Relaxed surfaces of BaRh2Ge2 (I4/mmm)

Miller indices refer to the conventional cell with roughly a = 4.2 Å, c = 12.3 Å. A slab's termination, or an adsorbate's site, needn't be the most stable one. Unless it was free, the lattice is the bulk crystal's, which may come from another functional.

A (001) slab (6 Ba, 12 Ge and 12 Rh atoms), relaxed in r2SCAN:
30
Lattice="5.9204 0 0 0 5.9204 0 0 0 34.119" pbc="T T F"
Ba 0 0 8.23
Ge 2.96 0 9.676
Ge 0 2.96 9.676
Rh 1.488 1.488 10.952
Rh 4.433 1.488 10.952
Rh 1.488 4.433 10.952
Rh 4.433 4.433 10.952
Ge 0 0 12.169
Ge 2.96 2.96 12.181
Ba 2.96 0 13.994
Ba 0 2.96 13.988
Ge 0 0 15.828
Ge 2.96 2.96 15.821
Rh 1.48 1.48 17.059
Rh 4.44 1.48 17.059
Rh 1.48 4.44 17.059
Rh 4.44 4.44 17.059
Ge 2.96 0 18.298
Ge 0 2.96 18.291
Ba 0 0 20.131
Ba 2.96 2.96 20.125
Ge 2.96 0 21.938
Ge 0 2.96 21.95
Rh 1.488 1.472 23.167
Rh 4.433 1.472 23.167
Rh 1.488 4.448 23.167
Rh 4.433 4.448 23.167
Ge 0 0 24.443
Ge 2.96 2.96 24.443
Ba 0 2.96 25.889

A (103) slab (5 Ba, 10 Ge and 10 Rh atoms), relaxed in r2SCAN:
25
Lattice="4.1863 0 0 -2.0932 8.759 0 0 0 28.9333" pbc="T T F"
Rh 2.093 2.392 8.406
Ge 0 8.756 8.508
Ba 2.093 6.05 8.584
Ge 0 3.287 8.868
Rh 0 0.796 9.485
Rh 0 7.855 10.801
Ge 0 5.435 11.273
Ba 2.093 2.697 11.623
Ge 2.093 8.674 11.728
Rh 2.093 6.283 12.166
Rh 0 4.85 13.666
Ge 0 2.54 14.401
Ge 2.093 5.73 14.532
Ba 0 8.514 14.467
Rh 2.093 3.419 15.267
Rh 0 1.986 16.767
Ge 2.093 8.355 17.205
Ba 0 5.572 17.31
Ge 2.093 2.835 17.66
Rh 2.093 0.414 18.132
Rh 2.093 7.473 19.448
Ge 2.093 4.982 20.066
Ba 0 2.219 20.35
Ge 0 8.272 20.425
Rh 0 5.877 20.527

A (112) slab (6 Ba, 12 Ge and 12 Rh atoms), relaxed in r2SCAN:
30
Lattice="5.9204 0 0 0 6.786 0 0 0 30.7029" pbc="T T F"
Ge 0 3.884 7.957
Ba 2.96 5.752 8.391
Rh 1.5 2.325 8.869
Rh 4.42 2.325 8.869
Ge 0 0.499 9.405
Ge 2.96 2.742 10.697
Rh 1.487 0.843 11.326
Rh 4.433 0.843 11.326
Ba 0 4.281 11.337
Ge 2.96 5.888 12.112
Ge 0 1.263 13.194
Rh 1.486 6.304 14.011
Rh 4.434 6.304 14.011
Ba 2.96 2.926 14.051
Ge 0 4.562 14.814
Ge 2.96 6.757 15.888
Ba 0 1.607 16.652
Rh 1.474 5.015 16.692
Rh 4.446 5.015 16.692
Ge 2.96 3.27 17.508
Ge 0 5.431 18.591
Ba 2.96 0.252 19.365
Rh 1.473 3.69 19.377
Rh 4.447 3.69 19.377
Ge 0 1.791 20.006
Ge 2.96 4.034 21.298
Rh 1.46 2.208 21.834
Rh 4.46 2.208 21.834
Ba 0 5.567 22.312
Ge 2.96 0.649 22.746

A (101) slab (4 Ba, 8 Ge and 8 Rh atoms), relaxed in r2SCAN:
20
Lattice="4.1863 0 0 -2.0932 6.4551 0 0 0 30.4628" pbc="T T F"
Ge 2.093 1.308 7.927
Rh 0 2.228 8.518
Ba 2.093 5.132 9.063
Rh 2.093 1.619 10.359
Ge 0 2.809 10.812
Ge 0 6.13 11.809
Rh 0 0.831 12.244
Ba 2.093 3.777 13.294
Rh 2.093 0.15 14.22
Ge 0 1.316 14.611
Ge 0 4.807 15.851
Rh 2.093 5.972 16.243
Ba 2.093 2.345 17.169
Rh 0 5.292 18.219
Ge 2.093 6.448 18.654
Ge 0 3.314 19.65
Rh 2.093 4.503 20.104
Ba 2.093 0.991 21.4
Rh 0 3.895 21.945
Ge 2.093 4.815 22.535

A (102) slab (6 Ba, 12 Ge and 12 Rh atoms), relaxed in r2SCAN:
30
Lattice="4.1863 0 0 0 14.8071 0 0 0 25.8311" pbc="T T F"
Ge 0 6.96 8.018
Ba 2.093 4.231 8.589
Rh 2.093 7.617 8.878
Rh 2.093 0.441 8.955
Ge 0 1.41 9.124
Ge 2.093 12.98 9.704
Ba 0 10.195 10.084
Rh 0 13.99 10.438
Rh 0 6.505 10.464
Ge 2.093 7.51 11.243
Ge 0 4.222 11.327
Ba 2.093 1.5 11.964
Rh 2.093 5.221 12.078
Rh 2.093 12.659 12.118
Ge 0 13.633 12.852
Ge 2.093 10.366 12.979
Rh 0 11.34 13.713
Rh 0 3.97 13.753
Ba 0 7.691 13.867
Ge 2.093 4.969 14.504
Ge 0 1.681 14.588
Rh 2.093 2.686 15.367
Rh 2.093 10.008 15.393
Ba 2.093 13.803 15.747
Ge 0 11.018 16.127
Ge 2.093 7.781 16.707
Rh 0 8.75 16.876
Rh 0 1.575 16.954
Ba 0 4.96 17.243
Ge 2.093 2.231 17.813

A (105) slab (12 Ba, 24 Ge and 24 Rh atoms), relaxed in r2SCAN:
60
Lattice="8.3727 0 0 -2.0932 12.117 0 0 0 28.4582" pbc="T T F"
Ba -0.001 0.462 8.071
Ge 2.129 2.905 8.558
Ge 6.245 2.91 8.562
Rh 2.096 5.256 8.978
Rh 6.277 5.26 8.988
Ge 0.004 6.001 9.633
Rh 0.001 3.48 9.673
Rh 4.186 3.457 9.698
Ge 4.183 5.954 9.713
Ba 2.098 8.658 9.999
Ba 6.274 8.602 10.092
Ge 0.002 11.236 10.366
Ge 4.184 11.237 10.366
Rh 2.096 1.553 10.587
Rh 6.277 1.554 10.589
Rh 2.093 11.816 11.502
Rh 6.279 11.815 11.521
Ge 0.001 2.119 11.674
Ge 4.185 2.11 11.686
Ba 2.083 4.826 12.225
Ba 6.29 4.82 12.228
Rh -0.003 10.003 12.523
Rh 4.19 9.998 12.521
Ge 4.182 7.544 12.592
Ge 0.004 7.552 12.585
Ge 2.095 10.612 13.584
Ge 6.278 10.602 13.601
Rh 2.093 8.192 13.653
Rh 6.28 8.185 13.652
Ba 2.08 1.271 14.229
Ba 6.293 1.267 14.229
Rh 0 6.471 14.806
Rh 4.187 6.464 14.805
Ge 4.185 4.043 14.874
Ge 0.001 4.054 14.857
Rh 2.09 4.658 15.938
Rh 6.283 4.652 15.935
Ge 2.098 7.112 15.867
Ge 6.275 7.104 15.873
Ba -0.01 9.835 16.231
Ba 4.197 9.829 16.234
Ge -0.001 0.42 16.784
Ge 4.187 0.428 16.772
Rh 0 2.84 16.938
Rh 4.186 2.84 16.956
Rh 2.096 0.984 17.869
Rh 6.277 0.986 17.871
Ge 2.096 3.418 18.092
Ge 6.277 3.419 18.092
Ba 0.006 6.054 18.366
Ba 4.181 5.997 18.46
Ge 2.097 8.702 18.745
Ge 6.276 8.654 18.825
Rh 2.094 11.199 18.76
Rh 6.278 11.175 18.785
Rh 0.002 9.396 19.47
Rh 4.184 9.4 19.48
Ge 0.035 11.746 19.896
Ge 4.151 11.751 19.901
Ba 0.001 2.076 20.388

A (305) slab (9 Ba, 18 Ge and 18 Rh atoms), relaxed in r2SCAN:
45
Lattice="4.1863 0 0 -2.0932 21.0979 0 0 0 27.3264" pbc="T T F"
Ge 0.001 7.258 7.957
Rh 2.094 8.018 8.747
Ba 2.094 4.608 8.782
Ge 2.094 13.515 9.17
Rh 2.094 0.905 9.478
Ge 0.001 1.887 9.602
Ba 0.001 10.7 9.793
Rh 0 14.278 9.929
Rh 0 7.016 10.432
Ge 0.001 19.793 10.388
Ba 2.094 17.031 11.009
Rh 2.094 20.858 11.05
Ge 2.094 8.079 11.105
Ge 0.001 4.826 11.532
Rh 2.093 13.342 11.619
Rh 2.094 5.891 12.179
Ge 0 14.425 12.294
Ba 2.094 2.195 12.416
Ge 2.093 11.174 12.703
Rh 0 19.672 12.819
Rh 0 12.23 13.351
Ge 2.093 20.698 13.481
Ba 0 8.527 13.663
Ge 0 17.455 13.846
Rh 0 4.825 13.975
Rh 2.093 18.481 14.508
Ge 2.093 5.881 14.623
Ba 2.092 14.86 14.91
Ge 0 2.629 15.033
Rh 2.093 11.164 15.147
Rh 2.093 3.713 15.708
Ge -0.001 12.228 15.795
Ge 2.093 8.976 16.221
Ba 2.093 0.024 16.317
Rh -0.001 17.294 16.277
Rh 0 10.039 16.894
Ge 2.093 18.36 16.938
Rh 0 2.777 17.397
Ba -0.001 6.355 17.533
Ge -0.001 15.168 17.724
Rh 2.092 16.15 17.848
Ge 2.093 3.539 18.156
Ba 2.093 12.447 18.544
Rh 2.092 9.037 18.58
Ge -0.001 9.797 19.37

A (215) slab (7 Ba, 14 Ge and 14 Rh atoms), relaxed in r2SCAN:
35
Lattice="9.0056 0 0 -4.1405 7.9973 0 0 0 25.4584" pbc="T T F"
Ge 5.973 0.852 7.978
Ba 2.554 5.349 8.189
Rh -0.313 7.99 8.189
Ge 2.445 1.865 8.678
Rh 4.729 2.654 8.917
Ge -1.145 6.085 9.273
Ba -0.766 2.677 9.636
Rh 5.654 5.287 9.637
Rh 1.76 0.043 10.196
Ge 4.348 7.249 10.177
Rh 2.656 2.779 10.929
Ge 4.995 3.53 11.111
Ba 5.195 0.111 11.16
Ge 1.294 4.689 11.558
Rh 3.58 5.482 11.666
Rh 8.674 0.22 12.393
Ge 1.965 1.003 12.427
Ba -1.946 5.567 12.729
Ge 7.289 2.133 13.031
Rh 0.579 2.916 13.065
Rh 1.534 5.651 13.792
Ge 3.819 6.444 13.9
Ba 4.059 3.025 14.298
Ge 0.118 7.603 14.347
Rh 6.598 0.357 14.529
Rh -1.512 3.093 15.262
Ge 0.765 3.884 15.282
Ba 1.014 0.459 15.822
Rh -0.541 5.847 15.821
Ge 6.259 5.049 16.186
Rh 4.525 0.482 16.541
Ge 6.809 1.271 16.78
Rh 5.427 3.143 17.27
Ba 2.559 5.785 17.27
Ge 3.281 2.284 17.48

A (314) slab (9 Ba, 18 Ge and 18 Rh atoms), relaxed in r2SCAN:
45
Lattice="6.786 0 0 2.5826 12.984 0 0 0 26.7312" pbc="T T F"
Ge 3.2 11.734 8.043
Rh 2.254 0.451 8.215
Ba 5.77 1.823 8.379
Ge 3.768 4.58 8.944
Ge 2.231 7.611 9.15
Rh 3.336 9.666 9.212
Rh 2.217 2.9 9.343
Ba 6.841 10.862 9.411
Ge 2.817 0.868 10.446
Rh 2.17 5.604 10.39
Rh 3.533 12.238 10.395
Ge 7.18 3.954 10.525
Ba 5.574 6.979 10.672
Ge 3.95 10.063 11.445
Rh 2.203 8.321 11.504
Ge 5.929 0.23 11.678
Rh 0.894 1.874 11.694
Ba 4.236 3.251 12.226
Ge 2.591 6.226 12.691
Ge 7.137 9.374 12.699
Rh 8.904 11.052 12.694
Rh 7.639 4.542 12.85
Ba 5.495 12.405 13.366
Rh 7.554 7.283 13.881
Rh 6.289 0.774 14.037
Ge 1.269 2.452 14.032
Ge 5.816 5.6 14.04
Ba 4.171 8.574 14.505
Rh 7.513 9.952 15.037
Ge 2.478 11.595 15.054
Rh 6.204 3.505 15.227
Ge 4.457 1.763 15.286
Ba 2.833 4.847 16.059
Ge 8.013 7.872 16.206
Rh 6.237 6.221 16.341
Ge 5.59 10.958 16.285
Rh 7.457 12.572 16.336
Ba 1.566 0.964 17.321
Rh 6.19 8.926 17.388
Rh 5.071 2.16 17.519
Ge 6.176 4.215 17.581
Ge 4.639 7.246 17.788
Ba 2.636 10.003 18.352
Rh 6.153 11.375 18.516
Ge 5.207 0.092 18.688

A (100) slab (6 Ba, 12 Ge and 12 Rh atoms), relaxed in r2SCAN with the first 10 atoms held:
30
Lattice="4.1863 0 0 0 12.2127 0 0 0 26.2658" pbc="T T F"
Ba 0 0 12.086
Rh 2.093 3.053 12.086
Ge 0 4.29 12.086
Ge 0 7.922 12.086
Rh 2.093 9.159 12.086
Ge 2.093 1.816 14.18
Rh 0 3.053 14.18
Ba 2.093 6.106 14.18
Rh 0 9.159 14.18
Ge 2.093 10.397 14.18
Ba 0 0 7.787
Ge 0 3.908 7.762
Ge 0 8.305 7.762
Rh 2.093 2.897 8.083
Rh 2.093 9.316 8.083
Ba 2.093 6.106 9.711
Rh 0 2.936 10.04
Rh 0 9.277 10.04
Ge 2.093 1.67 10.097
Ge 2.093 10.543 10.097
Rh 2.093 3.17 16.226
Ge 0 4.436 16.168
Ge 0 7.776 16.168
Rh 2.093 9.042 16.226
Ba 0 0 16.555
Rh 0 3.21 18.183
Rh 0 9.003 18.183
Ge 2.093 2.198 18.504
Ba 2.093 6.106 18.479
Ge 2.093 10.014 18.504

A (116) slab (7 Ba, 14 Ge and 14 Rh atoms), relaxed in r2SCAN:
35
Lattice="5.9204 0 0 0 10.7774 0 0 0 26.2248" pbc="T T F"
Ge 0 4.776 7.997
Ba 0 1.379 8.182
Ge 0 8.425 8.336
Rh 1.517 6.604 8.4
Rh 4.404 6.604 8.4
Ge 2.96 2.123 9.541
Rh 1.49 4.056 9.804
Rh 4.43 4.056 9.804
Ba 2.96 9.447 9.768
Ge 2.96 5.987 10.183
Ge 0 10.386 11.222
Rh 1.486 1.534 11.419
Rh 4.435 1.534 11.419
Ba 0 6.93 11.461
Ge 0 3.437 11.616
Ge 2.96 7.964 12.949
Ba 2.96 4.48 13.112
Rh 1.468 9.869 13.112
Rh 4.452 9.869 13.112
Ge 2.96 0.997 13.275
Ge 0 5.523 14.609
Ba 0 2.03 14.764
Rh 1.486 7.427 14.806
Rh 4.435 7.427 14.806
Ge 0 9.352 15.003
Ge 2.96 2.974 16.042
Rh 1.49 4.904 16.42
Rh 4.43 4.904 16.42
Ba 2.96 10.291 16.456
Ge 2.96 6.837 16.683
Rh 1.517 2.357 17.825
Rh 4.404 2.357 17.825
Ge 0 0.536 17.889
Ba 0 7.582 18.043
Ge 0 4.185 18.228

A (213) slab (7 Ba, 14 Ge and 14 Rh atoms), relaxed in r2SCAN:
35
Lattice="6.786 0 0 1.2913 9.2714 0 0 0 26.856" pbc="T T F"
Rh 2.166 0.849 8.159
Ba 5.802 2.199 8.164
Ge 1.96 8.283 8.24
Ge 3.814 5.066 8.379
Rh 2.243 3.461 8.956
Rh 2.2 6.323 9.606
Ba 5.544 7.741 9.742
Ge 7.197 4.689 9.92
Ge 2.77 1.549 10.303
Rh 2.201 9.165 10.478
Rh 0.839 2.727 11.346
Ge 5.903 1.072 11.625
Ba 4.254 4.16 11.737
Ge 2.618 7.195 11.831
Rh 0.849 5.553 12.159
Rh 7.619 8.393 12.98
Ge 5.857 6.751 13.289
Ba 2.912 0.54 13.428
Ge 1.258 3.599 13.567
Rh 6.282 1.957 13.876
Rh 6.266 4.798 14.697
Ge 4.498 3.156 15.025
Ba 2.861 6.19 15.119
Ge 6.707 0.007 15.231
Rh 6.277 7.624 15.51
Rh 4.914 1.186 16.378
Ge 4.345 8.802 16.553
Ge 6.705 5.661 16.936
Ba 1.572 2.61 17.114
Rh 4.916 4.027 17.25
Rh 4.872 6.889 17.9
Ge 3.302 5.284 18.477
Ge 5.155 2.068 18.616
Rh 3.659 0.23 18.697
Ba 1.314 8.151 18.692
